Relaxed structures: P4/nmm CuMnAs(100) on P63/mmc PdTe(0001)

2 cells of CuMnAs(100) on 3 of PdTe(0001), with [01-1] along [1-100]; the film is strained by −0.2% and −4.4% in the plane and +2.5% along its normal. The learned potential PET-MAD placed the film on the substrate, for up to three pairs of terminations. DFT then relaxed up to 6 Å on each side of the interface, with the rest of the substrate held and the rest of the film rigid, and the same atoms of each slab alone.

The interface (14 As, 14 Cu, 14 Mn, 15 Pd and 15 Te atoms), relaxed in r2SCAN+rVV10:
72
Lattice="0 7.2228 0 -6.2551 -3.6114 0 0 0 40.32" pbc="T T F"
Te -2.088 1.195 7.042
Te -4.173 4.807 7.042
Te -0.003 4.807 7.042
Pd -4.17 -0.01 8.308
Pd -2.085 3.601 8.308
Pd 0 7.212 8.308
Te -4.17 2.401 9.725
Te 0.001 2.401 9.725
Te -2.084 6.013 9.725
Pd -4.176 -0.005 11.183
Pd -2.091 3.606 11.183
Pd -0.006 7.218 11.183
Te -4.17 -2.408 12.608
Te -2.085 1.204 12.608
Te 0 4.815 12.608
Pd -4.17 0 14.035
Pd 0 0 14.035
Pd -2.085 3.611 14.035
Te -2.038 -1.07 15.508
Te -0.067 2.32 15.519
Te -4.183 2.414 15.552
Pd -4.219 -0.006 16.845
Pd -2.114 3.709 16.769
Pd -6.226 3.585 17.13
Te -6.226 1.025 18.296
Te -4.005 4.891 18.304
Pd -2.088 3.375 19.448
Te -1.437 0.783 19.463
Pd -4.043 0.078 19.67
Pd -4.812 2.773 19.714
Mn -3.073 2.102 21.613
Mn -6.095 -3.325 21.681
As -4.862 -1.148 21.713
Cu -2.441 -0.609 21.675
Cu -5.615 1.184 21.661
As -1.74 4.287 21.724
Mn -0.415 2.975 23.515
Mn -3.534 4.764 23.512
Cu -4.057 0.253 23.599
As -1.663 0.842 23.562
As -4.773 2.622 23.585
Cu -0.915 5.717 23.596
Mn -6.105 -3.284 25.465
As -4.872 -1.156 25.489
Cu -2.467 -0.595 25.477
Cu -5.596 1.203 25.483
Mn -2.976 2.135 25.477
As -1.745 4.268 25.476
Cu -4.039 0.293 27.384
As -1.649 0.82 27.384
As -4.777 2.626 27.384
Mn -0.41 2.966 27.384
Mn -3.538 4.772 27.384
Cu -0.911 5.71 27.384
Mn -6.104 -3.284 29.321
As -4.865 -1.138 29.321
Cu -2.475 -0.61 29.321
Cu -5.603 1.195 29.321
Mn -2.976 2.133 29.321
As -1.737 4.279 29.321
Cu -4.039 0.293 31.257
As -1.649 0.82 31.257
As -4.777 2.626 31.257
Mn -0.41 2.966 31.257
Mn -3.538 4.772 31.257
Cu -0.911 5.71 31.257
Mn -6.104 -3.284 33.193
As -4.865 -1.138 33.193
Cu -2.475 -0.61 33.193
Cu -5.603 1.195 33.193
Mn -2.976 2.133 33.193
As -1.737 4.279 33.193

The strained slab of P4/nmm CuMnAs(100) alone (14 As, 14 Cu and 14 Mn atoms), relaxed in r2SCAN+rVV10:
42
Lattice="0 7.2228 0 -6.2551 -3.6114 0 0 0 25.6" pbc="T T F"
As -4.812 -1.06 6.946
As -1.685 4.357 6.946
Mn -6.102 -3.294 7.174
Cu -2.455 -0.59 7.167
Cu -5.583 1.216 7.167
Mn -2.974 2.123 7.175
Mn -0.405 2.962 8.844
Mn -3.532 4.768 8.844
Cu -4.074 0.218 9.021
As -1.644 0.815 8.994
As -4.772 2.621 8.994
Cu -0.946 5.635 9.021
Mn -6.103 -3.296 10.887
As -4.874 -1.167 10.891
Cu -2.469 -0.613 10.894
Cu -5.596 1.193 10.894
Mn -2.975 2.121 10.887
As -1.746 4.25 10.891
Cu -4.038 0.281 12.8
As -1.648 0.809 12.8
As -4.776 2.614 12.8
Mn -0.409 2.955 12.8
Mn -3.536 4.761 12.8
Cu -0.91 5.698 12.8
Mn -6.103 -3.296 14.736
As -4.863 -1.149 14.736
Cu -2.474 -0.622 14.736
Cu -5.601 1.184 14.736
Mn -2.975 2.121 14.736
As -1.736 4.268 14.736
Cu -4.038 0.281 16.672
As -1.648 0.809 16.672
As -4.776 2.614 16.672
Mn -0.409 2.955 16.672
Mn -3.536 4.761 16.672
Cu -0.91 5.698 16.672
Mn -6.103 -3.296 18.608
As -4.863 -1.149 18.608
Cu -2.474 -0.622 18.608
Cu -5.601 1.184 18.608
Mn -2.975 2.121 18.608
As -1.736 4.268 18.608

The interface (14 As, 14 Cu, 14 Mn, 15 Pd and 15 Te atoms), relaxed in r2SCAN+rVV10:
72
Lattice="0 7.2228 0 -6.2551 -3.6114 0 0 0 40.32" pbc="T T F"
Pd -4.181 -0.02 6.742
Pd -2.096 3.591 6.742
Pd -0.011 7.202 6.742
Te -2.095 1.186 7.747
Te -4.181 4.798 7.747
Te -0.01 4.798 7.747
Pd -4.17 -0.003 9.448
Pd -2.085 3.608 9.448
Pd 0 7.219 9.448
Te -6.253 -1.204 10.815
Te -4.168 2.407 10.815
Te -2.083 6.019 10.815
Pd -4.17 0 12.242
Pd 0 0 12.242
Pd -2.085 3.611 12.242
Te -4.17 -2.408 13.669
Te -2.085 1.204 13.669
Te 0 4.815 13.669
Pd -4.165 0.015 15.105
Pd -2.044 3.669 15.059
Pd -0.042 7.183 15.125
Te -0.029 2.412 16.415
Te -2.133 5.96 16.632
Te -4.447 2.374 16.749
Pd -2.232 3.452 17.808
Pd -4.369 -0.085 17.942
Pd -0.213 0.091 18.084
Te -2.389 1.176 19.145
Te -4.838 -1.993 19.838
Te -1.235 4.311 20.07
Cu -2.304 2.382 21.834
Mn -5.895 -0.414 21.919
As -1.636 -0.003 22.043
As -4.68 1.798 21.964
Mn -2.953 5.086 21.969
Cu -5.532 -3.169 22.065
Mn -3.431 0.483 23.796
Mn -0.261 5.879 23.843
As -4.662 -1.664 23.903
Cu -0.826 1.42 23.878
Cu -3.908 3.191 23.867
As -1.517 3.762 23.854
Cu -5.483 -3.094 25.779
Mn -5.997 -0.347 25.775
As -1.632 -0.027 25.785
As -4.747 1.773 25.793
Cu -2.349 2.335 25.763
Mn -2.852 5.056 25.77
As -4.662 -1.671 27.685
Mn -3.423 0.475 27.685
Cu -0.797 1.413 27.685
Cu -3.925 3.218 27.685
As -1.535 3.746 27.685
Mn -0.296 5.892 27.685
Cu -5.488 -3.102 29.621
Mn -5.989 -0.359 29.621
As -1.623 -0.018 29.621
As -4.75 1.788 29.621
Cu -2.361 2.315 29.621
Mn -2.862 5.059 29.621
As -4.662 -1.671 31.558
Mn -3.423 0.475 31.558
Cu -0.797 1.413 31.558
Cu -3.925 3.218 31.558
As -1.535 3.746 31.558
Mn -0.296 5.892 31.558
Cu -5.488 -3.102 33.494
Mn -5.989 -0.359 33.494
As -1.623 -0.018 33.494
As -4.75 1.788 33.494
Cu -2.361 2.315 33.494
Mn -2.862 5.059 33.494
